Relaxed structures from a DFT study of these cases:
- Sn on In's site near the interface of amorphous HfO2 on amorphous In2O3
- Sn on In's site with added H near the interface of amorphous HfO2 on amorphous In2O3

They can include metastable forms and reference structures, such as a clean host or a free molecule. Learned potentials proposed many of the starting structures, and made any amorphous part.

A periodic cell (HHf40In52O158, charge -1), relaxed in r2SCAN:
251
Lattice="11 0 0 0 11 0 0 0 26.2338" pbc="T T T"
Hf 7.726 8.185 0.202
O 5.854 9.528 0.196
O 10.987 4.59 0.312
Hf 5.508 5.569 0.289
O 9.523 7.187 0.251
O 1.059 0.86 0.537
O 3.83 6.549 0.522
In 9.831 0.267 0.605
O 7.724 0.911 0.694
In 1.748 5.742 0.668
O 2.699 3.725 0.976
O 2.787 9.7 1.095
In 5.733 0.412 1.348
In 0.726 2.948 1.391
In 4.366 8.379 1.408
O 3.769 1.312 1.554
O 6.479 7.279 1.617
O 8.691 9.429 1.601
O 9.884 2.018 1.858
In 10.711 8.401 1.915
In 7.925 2.953 1.988
O 5.528 4.74 2.082
O 1.462 7.288 2.16
In 2.117 0.189 2.432
O 6.076 2.129 2.546
In 4.161 3.169 2.636
O 0.907 4.75 2.807
O 8.164 4.776 3.138
O 0.236 10.187 3.089
O 5.717 10.217 3.145
O 1.321 1.978 3.268
In 7.628 9.258 3.346
O 4.322 7.587 3.404
In 6.367 6.124 3.463
In 10.131 5.445 3.646
O 9.795 7.539 3.669
In 2.427 6.556 3.824
In 10.248 1.47 3.92
O 8.222 2.049 3.985
O 3.414 4.65 4.14
O 2.759 10.565 4.43
In 6.34 1.055 4.482
O 4.277 2.163 4.538
In 1.523 3.651 4.597
O 7.024 7.763 4.585
O 10.362 3.485 4.794
In 4.442 9.211 4.797
O 8.005 10.556 4.89
In 0.902 9.64 5.089
In 8.132 3.751 5.262
O 6.289 5.184 5.405
O 2.388 8.063 5.401
O 1.055 5.646 5.457
O 10.795 0.502 5.667
O 9.124 5.562 5.694
In 8.875 7.594 5.694
In 4.724 3.82 5.777
In 3.229 0.955 6.038
O 5.179 10.951 5.983
O 6.642 2.548 6.108
O 1.839 2.601 6.376
O 10.406 8.88 6.45
In 9.09 10.611 6.626
O 4.82 8.301 6.78
In 10.619 4.8 6.97
In 2.318 6.548 6.952
O 4.076 5.335 7.188
H 3.962 8.419 7.222
In 5.979 6.335 7.261
O 7.581 7.873 7.347
O 4.236 2.422 7.412
In 0.396 1.563 7.531
O 9.683 2.954 7.483
O 1.96 10.886 7.501
In 6.017 1.362 7.705
O 7.535 10.879 8.031
O 1.462 4.885 8.091
O 10.151 6.418 8.26
In 6.092 9.309 8.342
O 10.241 0.015 8.412
In 2.954 3.569 8.546
O 7.319 5.056 8.589
O 1.75 7.619 8.621
In 0.371 9.16 8.574
O 4.738 10.948 8.876
In 8.358 6.972 9.139
O 5.84 7.383 9.186
In 8.688 3.342 9.319
O 1.546 2.105 9.379
In 2.69 0.255 9.518
O 6.633 2.311 9.533
In 0.696 5.97 9.725
O 9.588 8.754 9.723
O 10.379 4.332 10.023
In 8.73 10.739 9.97
O 4.047 4.137 10.179
In 6.048 4.408 10.165
O 1.374 9.917 10.416
O 6.683 9.809 10.455
In 5.658 0.692 10.724
O 9.383 1.702 10.674
In 0.355 2.849 11.078
O 7.929 7.174 11.211
In 5.704 7.828 11.232
O 3.679 0.938 11.281
O 7.827 4.136 11.293
O 3.587 7.342 11.342
O 1.656 4.669 11.511
O 0.475 7.095 11.463
O 5.75 5.746 11.815
In 9.686 8.19 11.832
In 2.009 8.552 11.851
In 3.644 5.321 11.965
O 8.978 10.195 12.081
O 6.748 1.002 12.417
In 8.261 2.468 12.414
O 1.009 1.575 12.742
In 7.733 5.697 12.764
In 3.135 2.054 12.922
O 10.218 3.633 12.876
In 0.241 5.463 12.97
O 4.391 3.629 13.148
O 5.825 8.677 13.171
In 10.518 10.99 13.247
O 0.189 9.032 13.302
O 9.515 6.735 13.434
In 7.229 10.187 13.357
O 3.1 9.057 13.565
O 9.266 1.514 14.012
O 7.175 3.433 14.117
O 4.018 6.05 14.196
O 1.518 4.012 14.276
O 3.674 0.974 14.6
Hf 0.13 2.645 14.595
O 6.787 5.963 14.597
O 0.818 6.493 14.729
Hf 4.497 8.079 14.72
O 8.715 9.236 14.748
Hf 5.38 4.313 14.797
In 2.234 10.422 14.838
O 0.493 0.532 15.121
Hf 10.464 8.024 15.135
O 6.904 0.363 15.169
Hf 2.425 5.508 15.53
Hf 7.943 2.224 15.609
O 9.671 3.633 15.636
O 6.139 8.398 15.835
O 1.201 8.841 15.754
O 3.585 3.852 15.936
O 3.856 9.754 16.102
Hf 4.925 0.62 16.203
O 5.902 2.616 16.25
O 9.271 6.548 16.288
O 3.34 7.194 16.332
Hf 7.165 6.84 16.426
Hf 8.107 10.101 16.527
O 9.139 0.864 16.598
O 0.894 2.437 16.599
O 5.692 5.373 16.7
O 10.086 9.456 16.94
Hf 9.405 4.745 17.279
Hf 0.093 0.742 17.39
O 1.73 5.066 17.372
Hf 2.296 8.533 17.404
O 8.035 3.247 17.466
O 6.248 10.71 17.478
O 3.669 1.184 17.625
Hf 2.568 3.127 17.642
O 7.854 8.379 17.75
O 1.556 10.425 17.881
Hf 6.238 4.005 17.99
O 0.67 7.501 18.139
O 7.656 5.629 18.23
O 4.402 3.453 18.549
O 10.609 4.457 18.784
Hf 9.941 8.625 18.814
O 8.473 10.391 18.816
O 10.094 1.554 19.025
O 1.506 1.676 18.953
Hf 6.568 9.673 19.126
O 3.187 9.046 19.226
Hf 2.934 0.16 19.377
Hf 1.211 5.834 19.369
O 5.839 7.837 19.373
O 2.135 3.901 19.628
O 3.152 6.282 19.561
O 9.081 7.18 19.885
O 4.976 10.742 19.895
Hf 0.249 2.93 20.119
O 6.143 4.477 20.071
Hf 7.158 6.406 20.2
O 10.513 9.9 20.241
Hf 8.943 0.61 20.411
Hf 4.101 3.67 20.518
Hf 4.035 7.659 20.532
O 7.211 1.805 20.569
O 0.528 7.425 20.658
O 3.669 1.71 20.782
O 7.189 10.247 21.045
O 0.3 4.923 21.172
O 1.94 10.747 21.205
O 9.589 2.494 21.317
O 8.437 5.14 21.283
Hf 5.638 0.781 21.53
O 5.501 6.647 21.518
Hf 0.868 9.097 21.738
Hf 7.457 3.493 21.811
Hf 9.908 6.54 21.832
O 1.103 2.472 21.972
O 3.215 4.737 21.959
O 7.817 7.611 21.958
O 5.386 2.854 22.135
O 2.798 8.04 22.068
O 9.334 0.127 22.35
O 10.028 8.534 22.632
O 4.264 10.921 22.701
Hf 2.487 1.07 22.806
Hf 8.057 9.564 22.864
Hf 1.331 4.457 23.007
O 6.479 4.78 23.193
O 0.618 6.45 23.233
Hf 10.244 1.785 23.26
Hf 6.55 6.798 23.381
O 6.794 0.327 23.481
O 8.226 2.78 23.483
Hf 4.452 4.418 23.607
O 6.173 8.833 23.605
O 0.822 0.589 23.79
O 3 2.836 23.794
O 1.175 9.024 23.825
O 9.151 6.306 23.863
O 10.752 3.66 23.954
O 4.616 6.441 24.015
Hf 2.648 7.31 24.048
O 2.53 5.239 24.464
Hf 5.045 10.312 24.515
Hf 10.482 7.882 24.689
O 3.148 0.445 24.835
O 8.588 9.029 24.774
O 3.545 8.931 24.906
O 9.37 1.124 24.985
Hf 7.438 1.784 25.075
In 9.393 4.756 25.264
O 6.907 6.582 25.425
O 5.483 1.167 25.524
O 4.968 3.921 25.51
O 1.281 7.364 25.623
Hf 1.794 10.112 25.55
In 3.53 2.268 25.858
O 7.851 3.613 26.14
O 10.888 9.515 26.211

A periodic cell (HHf40In52O158, charge +1), relaxed in r2SCAN:
251
Lattice="11 0 0 0 11 0 0 0 26.2338" pbc="T T T"
O 10.897 9.531 0.006
Hf 7.736 8.199 0.204
O 5.857 9.535 0.237
O 10.989 4.601 0.345
Hf 5.553 5.536 0.311
O 9.534 7.21 0.278
In 9.834 0.276 0.612
O 1.067 0.872 0.568
In 1.782 5.734 0.593
O 3.873 6.514 0.559
O 7.725 0.939 0.727
O 2.707 3.725 1.004
O 2.793 9.695 1.123
In 5.734 0.416 1.367
In 0.732 2.956 1.411
In 4.371 8.366 1.387
O 3.775 1.315 1.584
O 8.699 9.442 1.628
O 6.525 7.294 1.669
O 9.897 2.017 1.89
In 10.714 8.382 1.907
In 7.93 2.926 2.002
O 5.555 4.726 2.12
O 1.455 7.246 2.142
In 2.117 0.187 2.439
O 6.08 2.119 2.598
In 4.166 3.168 2.651
O 0.909 4.724 2.851
O 0.256 10.154 3.112
O 8.183 4.742 3.18
O 5.723 10.228 3.189
O 1.329 1.965 3.302
In 7.61 9.223 3.338
O 4.314 7.608 3.407
In 6.404 6.106 3.476
In 10.147 5.431 3.668
O 9.818 7.522 3.696
In 2.43 6.543 3.797
In 10.27 1.47 3.936
O 8.239 2.01 4.019
O 3.42 4.66 4.158
In 6.352 1.035 4.497
O 2.752 10.565 4.462
O 4.253 2.177 4.563
In 1.533 3.644 4.619
O 7.04 7.74 4.606
O 10.369 3.472 4.841
In 4.433 9.221 4.79
O 8.001 10.494 4.914
In 0.901 9.62 5.09
In 8.147 3.729 5.274
O 6.301 5.181 5.427
O 2.381 8.047 5.393
O 1.052 5.636 5.471
O 10.799 0.485 5.68
O 9.124 5.549 5.722
In 8.887 7.58 5.699
In 4.73 3.828 5.784
In 3.223 0.965 6.048
O 5.173 10.962 5.996
O 6.64 2.543 6.112
O 1.828 2.601 6.407
O 10.412 8.869 6.456
In 9.095 10.601 6.628
O 4.831 8.313 6.763
In 2.311 6.539 6.943
In 10.621 4.781 6.988
O 4.082 5.358 7.172
H 3.979 8.423 7.214
In 5.983 6.347 7.26
O 4.234 2.436 7.419
O 7.597 7.868 7.357
In 0.388 1.548 7.544
O 9.668 2.936 7.49
O 1.968 10.892 7.508
In 6.005 1.361 7.704
O 7.534 10.886 8.014
O 1.471 4.883 8.091
O 10.162 6.411 8.271
In 6.104 9.315 8.338
O 10.238 10.995 8.412
In 2.937 3.551 8.561
O 7.301 5.063 8.587
O 1.749 7.613 8.6
In 0.362 9.136 8.593
O 4.738 10.949 8.872
In 8.369 6.958 9.146
O 5.812 7.401 9.17
In 8.678 3.334 9.327
O 1.535 2.09 9.382
In 2.689 0.246 9.524
O 6.625 2.31 9.52
In 0.711 5.949 9.739
O 9.579 8.75 9.722
O 10.393 4.298 9.985
In 8.729 10.734 9.983
O 4.039 4.152 10.164
In 6.038 4.403 10.171
O 6.696 9.822 10.423
O 1.396 9.887 10.393
In 5.653 0.69 10.726
O 9.361 1.698 10.656
In 0.342 2.835 11.095
O 7.92 7.163 11.198
In 5.691 7.816 11.224
O 3.677 0.966 11.261
O 7.825 4.132 11.273
O 3.569 7.337 11.33
O 0.458 7.092 11.45
O 1.647 4.673 11.492
O 5.744 5.743 11.804
In 9.671 8.185 11.844
In 1.994 8.544 11.878
In 3.635 5.322 11.979
O 8.972 10.192 12.074
O 6.753 1 12.4
In 8.259 2.473 12.418
O 1.002 1.569 12.745
In 7.721 5.688 12.773
In 3.118 2.059 12.931
O 10.21 3.636 12.859
In 0.235 5.464 12.979
O 4.386 3.629 13.134
O 5.823 8.687 13.135
O 0.203 9.016 13.284
O 9.5 6.729 13.428
In 7.219 10.194 13.368
In 10.457 10.94 13.352
O 3.112 9.07 13.56
O 9.265 1.53 14.014
O 7.179 3.445 14.104
O 4.008 6.058 14.183
O 1.515 4.023 14.258
O 3.681 0.98 14.594
Hf 0.132 2.649 14.598
O 6.765 5.973 14.593
O 0.813 6.499 14.728
Hf 4.504 8.091 14.723
O 8.776 9.312 14.712
Hf 5.373 4.316 14.801
In 2.247 10.433 14.846
O 0.502 0.541 15.133
O 6.907 0.375 15.164
Hf 10.469 8.026 15.158
Hf 2.425 5.52 15.534
Hf 7.945 2.237 15.617
O 9.671 3.644 15.631
O 1.205 8.852 15.748
O 6.186 8.429 15.784
O 3.58 3.862 15.928
O 3.873 9.759 16.097
Hf 4.93 0.633 16.211
O 5.905 2.63 16.244
O 9.256 6.556 16.279
O 3.348 7.209 16.323
Hf 7.16 6.848 16.434
Hf 8.107 10.107 16.531
O 9.145 0.87 16.6
O 0.895 2.455 16.597
O 5.691 5.381 16.701
O 10.074 9.425 16.936
Hf 9.405 4.753 17.284
Hf 0.098 0.77 17.409
O 1.736 5.08 17.376
Hf 2.296 8.544 17.409
O 8.037 3.257 17.468
O 6.256 10.728 17.481
O 3.667 1.196 17.625
Hf 2.569 3.141 17.652
O 7.835 8.388 17.751
O 1.552 10.437 17.88
Hf 6.239 4.018 18
O 0.675 7.51 18.137
O 7.658 5.638 18.235
O 4.4 3.47 18.554
O 10.61 4.472 18.79
Hf 9.946 8.636 18.83
O 8.481 10.396 18.822
O 10.089 1.574 19.038
O 1.502 1.693 18.953
Hf 6.571 9.688 19.134
O 3.185 9.059 19.226
Hf 2.933 0.175 19.382
Hf 1.211 5.847 19.377
O 5.839 7.853 19.383
O 2.132 3.914 19.641
O 3.155 6.287 19.574
O 9.073 7.199 19.899
O 4.975 10.757 19.898
Hf 0.244 2.947 20.133
O 6.141 4.492 20.079
Hf 7.156 6.419 20.209
O 10.517 9.921 20.25
Hf 8.942 0.623 20.425
Hf 4.096 3.696 20.525
Hf 4.037 7.675 20.532
O 7.211 1.822 20.589
O 0.519 7.443 20.656
O 3.675 1.729 20.785
O 7.188 10.263 21.058
O 0.296 4.937 21.187
O 1.944 10.767 21.214
O 9.587 2.508 21.337
O 8.432 5.158 21.303
Hf 5.629 0.803 21.528
O 5.499 6.66 21.528
Hf 0.866 9.116 21.739
Hf 7.456 3.509 21.831
Hf 9.908 6.555 21.842
O 1.101 2.486 21.989
O 3.21 4.751 21.987
O 7.815 7.623 21.98
O 5.381 2.878 22.149
O 2.798 8.065 22.066
O 9.334 0.141 22.366
O 10.029 8.547 22.643
O 4.269 10.943 22.721
Hf 2.482 1.083 22.82
Hf 8.059 9.577 22.876
Hf 1.33 4.47 23.022
O 6.478 4.793 23.226
O 0.634 6.472 23.239
Hf 10.247 1.798 23.274
Hf 6.531 6.814 23.386
O 6.799 0.346 23.511
O 8.229 2.809 23.512
Hf 4.453 4.422 23.622
O 6.183 8.848 23.64
O 0.823 0.607 23.813
O 2.999 2.846 23.819
O 1.179 9.047 23.828
O 9.175 6.319 23.893
O 10.76 3.671 23.98
O 4.6 6.45 24.011
Hf 2.65 7.328 24.031
O 2.513 5.254 24.509
Hf 5.047 10.331 24.524
Hf 10.489 7.896 24.691
O 8.607 9.054 24.794
O 3.148 0.447 24.859
O 3.553 8.932 24.927
O 9.367 1.146 25.009
Hf 7.436 1.794 25.082
In 9.397 4.752 25.276
O 6.898 6.606 25.445
O 4.966 3.919 25.533
O 5.484 1.173 25.556
O 1.298 7.407 25.631
Hf 1.801 10.104 25.561
In 3.526 2.267 25.873
O 7.835 3.645 26.177

A periodic cell (HHf40In52O158, charge +1), relaxed in r2SCAN:
251
Lattice="11 0 0 0 11 0 0 0 26.2338" pbc="T T T"
O 10.882 9.514 0.004
Hf 7.71 8.172 0.196
Hf 5.549 5.501 0.327
O 9.522 7.166 0.254
O 5.848 9.492 0.251
O 0.002 4.59 0.411
In 1.81 5.707 0.479
In 9.862 0.262 0.636
O 1.08 0.858 0.575
O 3.874 6.469 0.62
O 7.758 0.882 0.75
O 2.742 3.691 1
O 2.785 9.668 1.111
In 5.756 0.353 1.379
In 0.787 2.929 1.417
In 4.342 8.333 1.45
O 3.805 1.273 1.594
O 6.449 7.269 1.702
O 8.66 9.333 1.668
O 9.919 2.022 1.901
In 10.7 8.323 1.869
In 7.947 2.899 2.015
O 5.638 4.608 2.104
O 1.435 7.186 2.066
In 2.13 0.16 2.432
O 6.14 2.012 2.644
In 4.232 3.056 2.681
O 1.029 4.7 2.929
O 8.357 4.79 2.905
O 0.182 10.196 3.014
O 5.613 10.145 3.216
O 1.375 1.956 3.315
In 7.476 9.157 3.321
In 6.633 5.901 3.431
O 4.048 7.614 3.467
In 10.197 5.375 3.63
In 2.415 6.297 3.648
O 10.04 7.498 3.771
In 10.293 1.532 3.93
O 8.269 2.104 4.115
O 3.554 4.466 4.157
O 7.133 7.571 4.525
O 2.664 10.544 4.457
In 6.377 0.968 4.562
O 4.376 1.974 4.645
In 1.623 3.604 4.695
O 10.493 3.495 4.859
In 4.302 9.118 4.874
O 7.904 10.457 4.902
In 0.666 9.687 4.984
O 6.475 4.962 5.397
O 1.448 5.764 5.505
In 8.314 3.582 5.617
O 10.668 0.512 5.686
O 9.254 5.515 5.684
In 8.944 7.539 5.666
In 4.848 3.673 5.824
O 2.173 8.481 5.935
In 3.198 0.859 6.105
O 5.101 10.667 6.179
O 6.7 2.344 6.256
O 1.827 2.531 6.454
O 10.316 8.926 6.468
O 4.645 7.864 6.618
H 2.3 9.12 6.671
In 8.953 10.571 6.673
In 10.758 4.937 7.031
In 6.054 6.302 7.139
In 2.695 6.653 7.083
O 7.582 7.865 7.217
O 4.237 5.135 7.251
O 9.609 3.085 7.424
O 4.203 2.294 7.454
In 0.321 1.554 7.552
O 1.906 10.826 7.566
In 5.977 1.316 7.899
In 5.73 9.272 7.923
O 1.578 4.97 8.083
O 7.388 10.73 8.087
O 10.126 6.483 8.312
O 10.122 0.064 8.4
In 2.96 3.537 8.556
O 7.301 5.102 8.578
In 0.318 9.162 8.599
O 1.732 7.638 8.656
O 4.685 10.889 9.01
In 8.277 7.113 9.109
O 5.921 7.565 9.122
In 8.679 3.439 9.348
O 1.499 2.101 9.354
In 2.641 0.267 9.594
O 6.599 2.343 9.616
In 0.74 5.999 9.744
O 9.528 8.825 9.708
O 10.476 4.29 9.892
In 8.611 10.771 10.01
O 4.027 4.178 10.171
In 6.024 4.459 10.168
O 1.315 9.926 10.426
O 9.314 1.768 10.63
O 6.666 9.956 10.816
In 5.563 0.757 10.877
In 0.336 2.846 11.091
O 7.912 7.254 11.194
In 5.675 7.956 11.181
O 3.583 1.088 11.317
O 7.835 4.232 11.275
O 3.56 7.399 11.269
O 1.649 4.717 11.5
O 0.435 7.122 11.457
O 5.729 5.848 11.742
In 9.669 8.24 11.836
In 1.977 8.569 11.874
In 3.643 5.39 11.97
O 9.02 10.262 12.068
In 8.26 2.561 12.425
O 6.718 1.155 12.504
O 0.957 1.582 12.746
O 10.215 3.669 12.843
In 7.668 5.809 12.76
In 3.04 2.198 13.018
In 0.218 5.494 12.967
O 4.425 3.683 13.118
O 5.824 8.657 13.188
In 7.187 10.232 13.243
O 0.201 9.031 13.293
O 9.485 6.768 13.425
In 10.456 10.965 13.37
O 3.114 9.07 13.551
O 9.263 1.573 14.015
O 7.196 3.507 14.144
O 1.565 3.971 14.219
O 3.973 6.081 14.166
O 3.652 1.009 14.596
Hf 0.118 2.662 14.602
O 6.702 6.03 14.586
O 0.779 6.46 14.747
Hf 4.518 8.098 14.723
O 8.754 9.322 14.673
Hf 5.38 4.331 14.804
In 2.242 10.434 14.825
O 6.892 0.368 15.147
O 0.501 0.556 15.142
Hf 10.441 8.034 15.14
Hf 2.421 5.523 15.53
Hf 7.931 2.229 15.607
O 9.677 3.661 15.635
O 1.196 8.846 15.728
O 6.177 8.444 15.839
O 3.577 3.866 15.926
O 3.86 9.764 16.084
Hf 4.923 0.635 16.193
O 5.895 2.626 16.244
O 9.229 6.555 16.275
O 3.34 7.198 16.335
Hf 7.144 6.85 16.448
Hf 8.079 10.094 16.486
O 9.133 0.855 16.586
O 0.886 2.467 16.6
O 5.689 5.373 16.71
O 10.046 9.396 16.899
Hf 9.397 4.756 17.285
Hf 0.086 0.779 17.398
O 1.735 5.077 17.378
Hf 2.275 8.543 17.39
O 8.035 3.252 17.462
O 6.246 10.735 17.478
O 3.66 1.191 17.623
Hf 2.566 3.14 17.648
O 7.835 8.387 17.762
O 1.526 10.436 17.874
Hf 6.238 4.005 18.002
O 0.661 7.507 18.138
O 7.649 5.631 18.246
O 4.395 3.464 18.556
O 10.605 4.47 18.794
Hf 9.911 8.632 18.802
O 8.478 10.398 18.816
O 10.079 1.572 19.037
O 1.495 1.692 18.951
Hf 6.571 9.687 19.119
O 3.17 9.054 19.21
Hf 2.924 0.172 19.367
Hf 1.208 5.843 19.372
O 5.839 7.846 19.379
O 2.126 3.909 19.645
O 3.155 6.269 19.584
O 9.068 7.193 19.9
O 4.964 10.74 19.9
Hf 0.237 2.942 20.131
O 6.133 4.482 20.085
Hf 7.149 6.41 20.212
O 10.503 9.906 20.237
Hf 8.943 0.61 20.424
Hf 4.085 3.696 20.524
Hf 4.036 7.676 20.51
O 7.207 1.808 20.59
O 0.52 7.421 20.664
O 3.672 1.723 20.78
O 7.183 10.248 21.057
O 0.287 4.921 21.195
O 1.934 10.768 21.208
O 9.586 2.495 21.34
O 8.427 5.143 21.3
Hf 5.619 0.792 21.518
O 5.489 6.657 21.532
Hf 0.849 9.114 21.714
Hf 7.453 3.493 21.83
Hf 9.902 6.539 21.834
O 1.093 2.48 22
O 3.198 4.742 22.003
O 7.805 7.605 21.986
O 2.796 8.071 22.043
O 5.373 2.868 22.149
O 9.337 0.126 22.369
O 10.017 8.534 22.636
O 4.268 10.936 22.726
Hf 2.478 1.071 22.82
Hf 8.049 9.565 22.872
Hf 1.316 4.454 23.024
O 6.477 4.776 23.226
O 0.631 6.461 23.236
Hf 10.244 1.79 23.28
Hf 6.52 6.795 23.387
O 6.797 0.316 23.52
O 8.218 2.76 23.502
Hf 4.456 4.399 23.619
O 6.177 8.823 23.656
O 0.827 0.604 23.828
O 3.003 2.829 23.824
O 1.168 9.05 23.798
O 9.178 6.299 23.894
O 10.753 3.664 24.011
O 4.587 6.43 24.016
Hf 2.646 7.329 23.987
O 2.494 5.247 24.528
Hf 5.048 10.315 24.525
Hf 10.478 7.886 24.669
O 8.59 9.029 24.801
O 3.155 0.426 24.871
O 3.545 8.915 24.901
O 9.385 1.122 25.022
Hf 7.459 1.762 25.092
In 9.407 4.768 25.33
O 4.973 3.898 25.527
O 6.891 6.562 25.462
Hf 1.798 10.075 25.545
O 5.505 1.142 25.584
O 1.303 7.431 25.597
In 3.549 2.239 25.874
O 7.857 3.592 26.168

A periodic cell (HHf40In52O158, charge -1), relaxed in r2SCAN:
251
Lattice="11 0 0 0 11 0 0 0 26.2338" pbc="T T T"
O 10.885 9.482 0.003
Hf 7.73 8.123 0.228
O 5.834 9.457 0.243
O 10.992 4.556 0.35
Hf 5.587 5.482 0.317
O 9.537 7.148 0.262
O 3.891 6.432 0.53
O 1.046 0.836 0.557
In 1.806 5.675 0.57
In 9.833 0.219 0.661
O 7.736 0.839 0.734
O 2.718 3.66 0.962
O 2.793 9.692 1.095
In 5.731 0.319 1.384
In 0.748 2.906 1.376
In 4.301 8.284 1.403
O 3.787 1.268 1.589
O 6.466 7.192 1.626
O 8.659 9.328 1.679
O 9.87 2.004 1.903
In 10.743 8.314 1.895
In 7.899 2.917 2.013
O 1.554 7.259 2.031
O 5.652 4.578 2.076
In 2.103 0.157 2.436
O 6.125 1.984 2.627
In 4.235 3.064 2.654
O 8.303 4.86 2.701
O 0.993 4.748 2.828
O 0.199 10.176 3.035
O 5.605 10.172 3.228
O 1.331 1.957 3.257
In 6.59 5.932 3.431
O 4.24 7.542 3.393
In 7.478 9.22 3.358
In 10.114 5.312 3.535
In 2.374 6.473 3.748
O 10.111 7.433 3.727
In 10.246 1.576 3.945
O 8.226 2.209 4.134
O 3.556 4.493 4.06
O 7.255 7.578 4.48
O 2.644 10.63 4.502
In 6.325 1.001 4.587
In 1.649 3.598 4.581
O 4.365 2.008 4.656
O 10.517 3.53 4.85
In 4.185 9.089 4.834
O 7.901 10.565 4.885
In 0.753 9.666 5.026
O 2.197 8.12 5.253
O 6.354 4.992 5.379
O 9.033 5.446 5.525
O 1.537 5.542 5.478
O 10.663 0.609 5.698
In 8.238 3.577 5.727
In 9.069 7.522 5.666
In 4.732 3.743 5.804
In 3.2 0.897 6.158
O 5.051 10.673 6.154
O 6.689 2.322 6.32
O 1.862 2.587 6.408
H 10.774 6.933 6.489
O 10.305 9.112 6.479
O 4.588 7.922 6.626
In 8.925 10.69 6.667
In 10.771 5.095 6.754
In 2.607 6.782 6.934
In 6.005 6.347 7.113
O 7.584 7.888 7.135
O 4.128 5.23 7.205
In 0.305 1.715 7.523
O 4.191 2.376 7.492
O 9.712 3.281 7.517
O 1.845 10.959 7.622
In 5.654 9.384 7.858
In 5.967 1.431 8.031
O 1.457 5.052 8.093
O 7.366 10.793 8.113
O 10.079 0.238 8.411
In 2.929 3.698 8.52
O 1.562 7.759 8.454
In 0.385 9.462 8.523
O 7.148 5.133 8.559
O 9.721 6.01 8.603
O 4.657 10.95 9.049
In 8.147 7.315 9.088
O 5.938 7.731 9.106
O 1.48 2.222 9.355
In 9.018 4.064 9.415
In 2.654 0.419 9.626
In 0.599 6.224 9.564
O 9.61 8.869 9.63
O 6.436 2.318 9.82
In 8.617 10.92 10.009
O 4.016 4.364 10.107
In 6.04 4.401 10.188
O 1.373 9.993 10.418
O 10.72 4.565 10.539
O 9.371 1.958 10.598
O 6.648 10.044 10.896
In 5.487 0.819 11.025
In 0.393 2.718 11.179
O 3.587 7.432 11.243
O 7.928 7.401 11.196
In 5.67 8.032 11.174
O 7.907 4.338 11.279
O 3.51 1.196 11.406
O 0.599 7.094 11.432
O 5.78 5.909 11.699
In 9.776 8.268 11.743
In 2.034 8.631 11.86
O 1.952 4.255 11.966
In 3.721 5.425 11.974
O 9.083 10.29 12.002
In 8.318 2.618 12.418
O 6.797 1.194 12.549
In 7.682 5.93 12.728
O 0.917 1.473 12.849
In 0.245 5.396 12.799
O 10.242 3.601 13.006
In 2.946 2.448 13.078
O 4.596 3.69 13.118
O 5.859 8.653 13.209
O 0.24 9.011 13.248
In 7.231 10.241 13.192
O 9.557 6.78 13.335
O 3.16 9.1 13.542
In 10.411 10.907 13.464
O 9.223 1.519 14.048
O 7.257 3.502 14.188
O 3.996 6.089 14.16
O 1.61 3.811 14.46
O 3.632 1.084 14.601
O 6.749 6.035 14.577
O 0.823 6.383 14.624
O 8.822 9.332 14.635
Hf 0.102 2.587 14.682
Hf 4.543 8.102 14.729
Hf 5.449 4.32 14.805
In 2.263 10.471 14.793
Hf 10.497 7.95 15.066
O 6.885 0.318 15.15
O 0.484 0.485 15.231
Hf 2.446 5.488 15.513
Hf 7.932 2.189 15.621
O 9.669 3.591 15.708
O 1.222 8.798 15.676
O 6.217 8.428 15.843
O 3.653 3.88 15.966
O 3.877 9.761 16.05
Hf 4.927 0.631 16.162
O 9.264 6.514 16.247
O 5.91 2.598 16.252
O 3.37 7.18 16.338
Hf 7.18 6.827 16.447
Hf 8.09 10.053 16.471
O 9.121 0.811 16.611
O 0.865 2.399 16.7
O 5.732 5.374 16.719
O 10.073 9.378 16.903
Hf 9.397 4.718 17.31
Hf 0.074 0.697 17.434
O 1.743 5.05 17.363
Hf 2.277 8.511 17.365
O 8.03 3.214 17.509
O 6.252 10.708 17.476
O 3.666 1.157 17.62
Hf 2.581 3.103 17.632
O 7.869 8.355 17.759
O 1.553 10.389 17.872
Hf 6.243 3.985 18.005
O 0.678 7.469 18.12
O 7.673 5.612 18.254
O 4.415 3.406 18.564
O 10.618 4.439 18.802
Hf 9.929 8.6 18.793
O 8.492 10.361 18.824
O 1.51 1.621 19.009
O 10.076 1.545 19.051
Hf 6.582 9.661 19.111
O 3.194 9.009 19.186
Hf 2.941 0.129 19.364
Hf 1.228 5.803 19.357
O 5.857 7.817 19.366
O 2.141 3.867 19.619
O 3.172 6.231 19.58
O 9.081 7.167 19.902
O 4.978 10.698 19.913
Hf 0.255 2.898 20.129
O 6.147 4.451 20.086
Hf 7.163 6.383 20.213
O 10.53 9.875 20.227
Hf 8.949 0.576 20.431
Hf 4.104 3.642 20.524
Hf 4.045 7.646 20.503
O 7.218 1.772 20.594
O 0.535 7.387 20.644
O 3.686 1.676 20.793
O 7.197 10.214 21.057
O 0.311 4.883 21.184
O 1.958 10.711 21.214
O 9.599 2.458 21.348
O 8.449 5.106 21.288
Hf 5.638 0.749 21.535
O 5.499 6.631 21.511
Hf 0.867 9.066 21.718
Hf 7.467 3.461 21.828
Hf 9.924 6.5 21.827
O 1.107 2.435 21.992
O 3.21 4.697 21.978
O 7.816 7.569 21.986
O 2.806 8.03 22.043
O 5.392 2.828 22.15
O 9.348 0.084 22.372
O 10.029 8.495 22.628
O 4.276 10.897 22.729
Hf 2.492 1.033 22.811
Hf 8.059 9.526 22.877
Hf 1.334 4.415 23.014
O 6.485 4.756 23.2
O 0.659 6.428 23.207
Hf 10.25 1.75 23.285
Hf 6.516 6.776 23.379
O 6.802 0.283 23.514
O 8.225 2.725 23.5
Hf 4.46 4.376 23.612
O 6.168 8.802 23.628
O 0.837 0.562 23.823
O 3.013 2.796 23.804
O 1.17 9.007 23.81
O 9.214 6.257 23.883
O 10.759 3.625 23.984
O 4.59 6.411 23.98
Hf 2.64 7.282 24.004
O 2.518 5.203 24.496
Hf 5.044 10.272 24.537
Hf 10.483 7.843 24.679
O 8.585 8.982 24.794
O 3.156 0.408 24.861
O 3.533 8.888 24.911
O 9.39 1.087 25.027
Hf 7.455 1.721 25.094
In 9.391 4.715 25.299
O 6.924 6.531 25.418
O 4.988 3.87 25.507
Hf 1.783 10.077 25.537
O 5.498 1.107 25.576
O 1.287 7.342 25.594
In 3.558 2.224 25.862
O 7.838 3.551 26.133
